SrAuAg (Pnma)

The starting structure is a guess, made by putting other elements into another crystal's structure, and relaxing or resizing it with learned potentials.

r2SCAN: meta-GGA DFT (our DFT code), gave the structure
PBEsol: plane-wave DFT (our DFT code), relaxed for itself
PET-OMat-S: machine-learned potential, relaxed for itself

Computing times, on virtual CPUs of a shared AMD EPYC server
Method | k-points | One run
r2SCAN (our DFT code) | 4×6×4 | 2.2 min on 1 CPU
r2SCAN (VASP) | 4×6×4 | not given
PBEsol (our DFT code) | 4×6×4 | 73 s on 1 CPU
r2SCAN+SOC (our DFT code) | 4×6×4 | 86 s on 4 CPUs
HSE06 (our DFT code) | 4×6×4 | 1.7 min on 8 CPUs
HISS (our DFT code) | 4×6×4 | 94 s on 8 CPUs
PET-OMat-S | n/a | under 1 s on 1 CPU
One run is the wall time to compute the 12-atom cell from scratch, at fixed geometry with those k-points, plus any analysis of its bands, orbitals and charges, which differs between methods.

The density of states is a broadened average over interpolated bands, and can be 20% or more from the value at the Fermi level itself.

The crystal is orthorhombic (Pnma). Its primitive cell in extended XYZ format, in Å:
12
Lattice="7.5903 0 0 0 4.7278 0 0 0 8.3281" pbc="T T T"
Sr 3.847 1.182 5.868
Sr 3.743 3.546 2.46
Sr 7.538 3.546 1.704
Sr 0.052 1.182 6.624
Ag 5.175 1.182 0.683
Ag 2.415 3.546 7.645
Ag 6.21 3.546 4.847
Ag 1.38 1.182 3.481
Au 5.956 1.182 3.378
Au 1.635 3.546 4.95
Au 5.43 3.546 7.542
Au 2.161 1.182 0.786

At 0 K, PBEsol finds no imaginary vibration at the zone centre.

Property | r2SCAN | PBEsol | PET-OMat-S
Formation energy (eV/atom) | −0.578 | −0.509 | −0.558
Volume per atom (Å³) | 24.90 | 24.01 | 25.74
Bulk modulus (GPa) | n/a | 61 | 46
Density of states within 0.4 eV of E_F (states/eV per atom) | 0.35 | 0.37 | n/a
Highest phonon at Γ (cm⁻¹) | n/a | 142 | 130

It has no band gap in r2SCAN. It has none in HSE06 or HISS either. With 5×9×5 k-points in place of 4×6×4, r2SCAN gives a density of states within 0.4 eV of E_F of 0.32 states/eV per atom.